Relaxed surfaces of ScNbNiFe3 (R3m)

Miller indices refer to the conventional cell with roughly a = 4.9 Å, c = 12.0 Å. A slab's termination, or an adsorbate's site, needn't be the most stable one. Unless it was free, the lattice is the bulk crystal's, which may come from another functional.

A (0001) slab (12 Fe, 4 Nb, 4 Ni and 4 Sc atoms, net moment 1.7 μB), relaxed in r2SCAN with the first 8 atoms held:
24
Lattice="4.8537 0 0 -2.4269 4.2034 0 0 0 29.5764" pbc="T T F"
Ni 0 0 12.001
Nb 2.427 1.401 12.521
Fe 0 1.396 14.03
Fe -1.218 3.505 14.03
Fe 1.218 3.505 14.03
Sc 2.427 1.401 15.546
Ni 0 2.802 16.049
Nb 0 0 16.569
Sc 0 0 7.41
Ni 2.427 1.401 7.947
Nb 0 2.802 8.635
Fe 1.211 0.699 9.953
Fe 3.642 0.699 9.953
Fe 2.427 2.805 9.953
Sc 0 2.802 11.549
Fe -1.205 2.107 18.076
Fe 1.205 2.107 18.076
Fe 0 4.194 18.076
Sc 0 0 19.565
Ni 2.427 1.401 20.072
Nb 0 2.802 20.68
Fe 1.19 0.687 22.069
Fe 3.664 0.687 22.069
Fe 2.427 2.83 22.069

A (10-11) slab (18 Fe, 6 Nb, 6 Ni and 6 Sc atoms), relaxed in r2SCAN with the first 12 atoms held:
36
Lattice="4.8537 0 0 0 8.5676 0 0 0 25.3283" pbc="T T F"
Sc 0 1.353 11.422
Sc 2.427 5.637 11.422
Fe 0 4.206 11.923
Fe 2.427 8.489 11.923
Nb 2.427 2.778 12.412
Nb 0 7.061 12.412
Fe 1.218 0.607 13.902
Fe 3.636 0.607 13.902
Ni 0 2.744 13.906
Fe 1.209 4.891 13.902
Fe 3.645 4.891 13.902
Ni 2.427 7.028 13.906
Sc 0 4.23 7.384
Sc 2.427 8.514 7.384
Fe 2.427 2.82 7.93
Fe 0 7.104 7.93
Nb 0 1.39 8.575
Nb 2.427 5.674 8.575
Ni 2.427 1.35 9.897
Fe 1.214 3.515 9.898
Fe 3.64 3.515 9.898
Ni 0 5.634 9.897
Fe 1.213 7.799 9.898
Fe 3.641 7.799 9.898
Sc 2.427 2.727 15.376
Sc 0 7.011 15.376
Fe 0 1.323 15.893
Fe 2.427 5.607 15.893
Nb 0 4.138 16.482
Nb 2.427 8.422 16.482
Ni 2.427 4.006 17.704
Ni 0 8.29 17.704
Fe 1.211 1.929 17.837
Fe 3.643 1.929 17.837
Fe 1.216 6.213 17.837
Fe 3.638 6.213 17.837

A (01-12) slab (18 Fe, 6 Nb, 6 Ni and 6 Sc atoms), relaxed in r2SCAN with the first 12 atoms held:
36
Lattice="4.8537 0 0 0 9.847 0 0 0 24.4055" pbc="T T F"
Fe 1.218 3.659 10.906
Fe 3.636 3.659 10.906
Fe 1.218 8.583 10.906
Fe 3.636 8.583 10.906
Nb 2.427 1.22 11.777
Nb 2.427 6.144 11.777
Fe 0 2.459 12.64
Ni 0 4.919 12.633
Fe 0 7.382 12.64
Ni 0 9.842 12.633
Sc 2.427 3.708 13.499
Sc 2.427 8.632 13.499
Fe 1.173 1.067 7.534
Fe 3.681 1.067 7.534
Fe 1.173 5.99 7.534
Fe 3.681 5.99 7.534
Nb 0 3.591 8.412
Nb 0 8.514 8.412
Ni 2.427 2.386 9.168
Fe 2.427 4.831 9.155
Ni 2.427 7.309 9.168
Fe 2.427 9.755 9.155
Sc 0 1.157 10.088
Sc 0 6.081 10.088
Fe 1.203 1.258 14.389
Fe 3.651 1.258 14.389
Fe 1.203 6.182 14.389
Fe 3.651 6.182 14.389
Nb 0 3.8 15.175
Nb 0 8.724 15.175
Ni 2.427 2.455 16.046
Ni 2.427 7.378 16.046
Fe 2.427 4.833 16.102
Fe 2.427 9.757 16.102
Sc 0 1.42 16.911
Sc 0 6.343 16.911

A (01-15) slab (30 Fe, 10 Nb, 10 Ni and 10 Sc atoms), relaxed in r2SCAN with the first 24 atoms held:
60
Lattice="4.8537 0 0 0 16.1825 0 0 0 24.6216" pbc="T T F"
Fe 0 2.221 10.862
Fe 2.427 10.313 10.862
Nb 2.427 5.922 11.656
Nb 0 14.013 11.656
Fe 1.209 0.408 11.91
Fe 3.645 0.408 11.91
Ni 0 4.449 11.907
Fe 1.218 8.499 11.91
Fe 3.636 8.499 11.91
Ni 2.427 12.54 11.907
Sc 2.427 2.984 12.173
Sc 0 11.076 12.173
Fe 0 6.673 12.966
Fe 2.427 14.764 12.966
Nb 0 2.283 13.759
Nb 2.427 10.374 13.759
Ni 2.427 0.809 14.01
Fe 1.209 4.86 14.013
Fe 3.645 4.86 14.013
Ni 0 8.901 14.01
Fe 1.218 12.951 14.013
Fe 3.636 12.951 14.013
Sc 2.427 7.436 14.276
Sc 0 15.527 14.276
Nb 0 5.065 7.661
Nb 2.427 13.156 7.661
Sc 0 2.1 7.813
Ni 2.427 3.563 7.776
Fe 1.191 7.616 7.758
Fe 3.663 7.616 7.758
Sc 2.427 10.191 7.813
Ni 0 11.654 7.776
Fe 1.236 15.707 7.758
Fe 3.618 15.707 7.758
Fe 2.427 5.828 8.737
Fe 0 13.919 8.737
Nb 2.427 1.467 9.593
Nb 0 9.558 9.593
Ni 0 0.007 9.802
Fe 1.206 4.015 9.795
Fe 3.647 4.015 9.795
Ni 2.427 8.098 9.802
Fe 1.221 12.106 9.795
Fe 3.633 12.106 9.795
Sc 0 6.615 10.127
Sc 2.427 14.706 10.127
Fe 2.427 3.028 15.081
Fe 0 11.119 15.081
Nb 0 6.787 15.718
Nb 2.427 14.878 15.718
Ni 2.427 5.368 16.022
Ni 0 13.459 16.022
Fe 1.174 1.19 16.106
Fe 3.68 1.19 16.106
Fe 1.253 9.281 16.106
Fe 3.601 9.281 16.106
Sc 0 3.825 16.469
Sc 2.427 11.916 16.469
Fe 2.427 7.392 17.13
Fe 0 15.483 17.13

A (11-20) slab (30 Fe, 10 Nb, 10 Ni and 10 Sc atoms), relaxed in r2SCAN with the first 24 atoms held:
60
Lattice="8.4069 0 0 -2.8023 8.0964 0 0 0 25.8251" pbc="T T F"
Fe -0.698 2.024 11.086
Fe 3.505 2.024 11.095
Fe -2.099 6.072 11.095
Fe 2.104 6.072 11.086
Nb 1.401 0.514 12.304
Fe 5.6 2.024 12.304
Sc 1.401 3.54 12.304
Ni 7.006 4.043 12.304
Nb 4.203 4.563 12.304
Fe -0.005 6.072 12.304
Sc 4.203 7.588 12.304
Ni 1.401 8.091 12.304
Fe -0.698 2.024 13.521
Fe 3.505 2.024 13.513
Fe -2.099 6.072 13.513
Fe 2.104 6.072 13.521
Nb 5.605 0.514 14.731
Fe 1.396 2.024 14.731
Sc 5.605 3.54 14.731
Ni 2.802 4.043 14.731
Nb 0 4.563 14.731
Fe 4.199 6.072 14.731
Sc 0 7.588 14.731
Ni 5.605 8.091 14.731
Sc 1.345 3.53 7.354
Sc 4.147 7.579 7.354
Fe 5.576 2.073 7.466
Fe -0.028 6.121 7.466
Ni 4.189 0.027 7.701
Ni 6.991 4.075 7.701
Nb 1.451 0.595 7.759
Nb 4.253 4.643 7.759
Fe 7.695 1.969 8.575
Fe 3.47 2.102 8.6
Fe 2.09 6.017 8.575
Fe 6.272 6.15 8.6
Nb 5.683 0.498 9.832
Nb 0.079 4.546 9.832
Ni 8.393 0.002 9.908
Fe 1.385 2.047 9.853
Sc 5.652 3.515 9.943
Ni 2.788 4.05 9.908
Fe 4.188 6.095 9.853
Sc 0.047 7.564 9.943
Fe 3.496 2.047 15.978
Fe 7.703 2.014 15.967
Fe -2.108 6.095 15.978
Fe 2.099 6.062 15.967
Nb 1.389 0.486 17.069
Fe 5.593 2.042 17.142
Ni 6.983 4.023 17.125
Nb 4.191 4.534 17.069
Fe -0.011 6.09 17.142
Ni 1.378 8.071 17.125
Sc 1.317 3.579 17.231
Sc 4.119 7.627 17.231
Fe -0.54 1.9 18.296
Fe 3.406 1.982 18.274
Fe 2.263 5.948 18.296
Fe 6.209 6.031 18.274

A (11-23) slab (30 Fe, 10 Nb, 10 Ni and 10 Sc atoms), relaxed in r2SCAN with the first 22 atoms held:
60
Lattice="8.4069 0 0 -2.8023 9.4398 0 0 0 24.5313" pbc="T T F"
Ni 4.203 1.243 10.57
Fe -0.698 3.61 10.569
Fe 3.505 3.605 10.576
Ni 2.802 5.963 10.57
Fe -2.099 8.33 10.569
Fe 2.104 8.325 10.576
Nb 1.401 1.689 10.837
Nb 0 6.409 10.837
Fe 5.6 2.984 11.613
Fe 4.199 7.704 11.613
Sc 1.401 4.284 12.393
Sc 0 9.004 12.393
Fe -0.698 2.358 12.657
Fe 3.505 2.362 12.65
Ni 7.006 4.715 12.651
Fe -2.099 7.077 12.657
Fe 2.104 7.082 12.65
Ni 5.605 9.435 12.651
Nb 5.605 0.441 12.918
Nb 4.203 5.161 12.918
Fe 1.396 1.736 13.694
Fe -0.005 6.456 13.694
Fe 7.002 0.665 7.544
Fe 5.6 5.385 7.544
Sc 2.7 2.138 8.146
Sc 1.299 6.858 8.146
Fe 0.713 0.039 8.493
Fe 4.953 0.167 8.527
Fe -0.688 4.759 8.493
Fe 3.552 4.887 8.527
Ni -0.018 2.344 8.635
Ni -1.419 7.064 8.635
Nb 5.628 2.925 8.834
Nb 4.226 7.645 8.834
Fe 1.404 4.235 9.529
Fe 0.003 8.955 9.529
Sc 7.017 0.798 10.359
Sc 5.615 5.518 10.359
Sc 5.639 3.062 14.407
Sc 4.238 7.782 14.407
Fe 7.741 1.101 14.749
Ni 2.796 3.452 14.727
Fe 6.34 5.82 14.749
Ni 1.395 8.172 14.727
Fe 3.508 1.107 14.784
Fe 2.107 5.827 14.784
Nb 0.028 3.942 15.008
Nb -1.373 8.662 15.008
Fe 5.586 0.483 15.803
Fe 4.185 5.203 15.803
Ni 6.95 2.278 16.632
Ni 5.549 6.998 16.632
Sc 1.318 1.821 16.691
Sc -0.083 6.541 16.691
Nb 4.144 2.641 16.768
Fe 6.274 4.53 16.779
Fe 2.067 4.614 16.825
Nb 2.743 7.361 16.768
Fe 4.873 9.25 16.779
Fe 0.666 9.334 16.825

A (02-21) slab (18 Fe, 6 Nb, 6 Ni and 6 Sc atoms, net moment 0.1 μB), relaxed in r2SCAN with the first 12 atoms held:
36
Lattice="4.8537 0 0 -2.4269 8.2167 0 0 0 26.5466" pbc="T T F"
Nb 0 0.029 11.592
Fe -1.218 5.625 11.847
Fe 1.218 5.625 11.847
Fe 2.427 1.515 11.854
Sc 0 3.011 12.108
Ni 0 7.494 12.884
Nb 2.427 3.779 13.663
Fe 1.218 1.158 13.918
Fe 3.636 1.158 13.918
Fe 0 5.265 13.925
Sc 2.427 6.761 14.179
Ni 0 3.028 14.955
Nb 2.427 0.742 7.711
Fe 0 2.261 7.756
Sc 2.427 3.759 7.837
Fe -1.182 6.328 7.791
Fe 1.182 6.328 7.791
Ni 0 0.006 8.695
Nb 0 4.48 9.517
Fe 1.215 1.891 9.761
Fe 3.638 1.891 9.761
Fe 2.427 5.988 9.777
Sc 0 7.462 10.1
Ni 2.427 3.753 10.776
Nb 0 7.49 15.761
Fe 0 0.794 15.989
Fe -1.194 4.92 16.008
Fe 1.194 4.92 16.008
Sc 2.427 2.303 16.206
Ni 2.427 6.761 17.095
Nb 0 3.076 17.719
Fe 1.239 0.44 18.011
Fe 3.615 0.44 18.011
Fe 2.427 4.544 18.002
Sc 0 6.048 18.4
Ni 2.427 2.344 18.779

A (10-17) slab (42 Fe, 14 Nb, 14 Ni and 14 Sc atoms), relaxed in r2SCAN with the first 32 atoms held:
84
Lattice="4.8537 0 0 0 21.2212 0 0 0 25.9156" pbc="T T F"
Sc 2.427 2.147 10.858
Sc 0 12.758 10.858
Ni 2.427 4.929 11.462
Fe 1.209 10.234 11.456
Fe 3.645 10.234 11.456
Ni 0 15.54 11.462
Fe 1.218 20.845 11.456
Fe 3.636 20.845 11.456
Nb 2.427 7.718 12.051
Nb 0 18.329 12.051
Fe 0 1.573 12.261
Fe 2.427 12.184 12.261
Sc 0 6.033 12.461
Sc 2.427 16.643 12.461
Fe 1.209 3.509 13.06
Fe 3.645 3.509 13.06
Ni 0 8.815 13.066
Fe 1.218 14.12 13.06
Fe 3.636 14.12 13.06
Ni 2.427 19.425 13.066
Nb 2.427 0.993 13.655
Nb 0 11.603 13.655
Fe 2.427 5.459 13.865
Fe 0 16.069 13.865
Sc 2.427 9.918 14.065
Sc 0 20.529 14.065
Ni 0 2.09 14.67
Fe 1.218 7.395 14.664
Fe 3.636 7.395 14.664
Ni 2.427 12.7 14.67
Fe 1.209 18.005 14.664
Fe 3.645 18.005 14.664
Fe 0 0.455 7.561
Fe 2.427 11.066 7.561
Sc 0 5.088 7.686
Sc 2.427 15.698 7.686
Fe 1.205 2.481 8.27
Fe 3.648 2.481 8.27
Fe 1.222 13.091 8.27
Fe 3.632 13.091 8.27
Ni 0 7.966 8.362
Ni 2.427 18.576 8.362
Nb 0 10.591 8.942
Nb 2.427 21.201 8.942
Fe 2.427 4.369 9.033
Fe 0 14.979 9.033
Sc 2.427 8.739 9.139
Sc 0 19.349 9.139
Fe 1.196 6.316 9.847
Fe 3.657 6.316 9.847
Fe 1.23 16.927 9.847
Fe 3.623 16.927 9.847
Ni 0 1.041 9.889
Ni 2.427 11.651 9.889
Nb 0 3.864 10.443
Nb 2.427 14.475 10.443
Fe 0 8.31 10.683
Fe 2.427 18.921 10.683
Nb 0 4.903 15.268
Nb 2.427 15.514 15.268
Fe 0 9.315 15.447
Fe 2.427 19.926 15.447
Sc 2.427 3.185 15.606
Sc 0 13.795 15.606
Fe 1.198 0.63 16.25
Fe 3.655 0.63 16.25
Fe 1.229 11.24 16.25
Fe 3.625 11.24 16.25
Ni 2.427 6.014 16.357
Ni 0 16.624 16.357
Nb 2.427 8.938 16.814
Nb 0 19.548 16.814
Fe 0 2.551 17.055
Fe 2.427 13.162 17.055
Sc 0 7.062 17.372
Sc 2.427 17.672 17.372
Fe 1.188 4.458 17.766
Fe 3.666 4.458 17.766
Ni 0 9.738 17.751
Fe 1.239 15.068 17.766
Fe 3.615 15.068 17.766
Ni 2.427 20.348 17.751
Nb 2.427 1.827 18.165
Nb 0 12.437 18.165
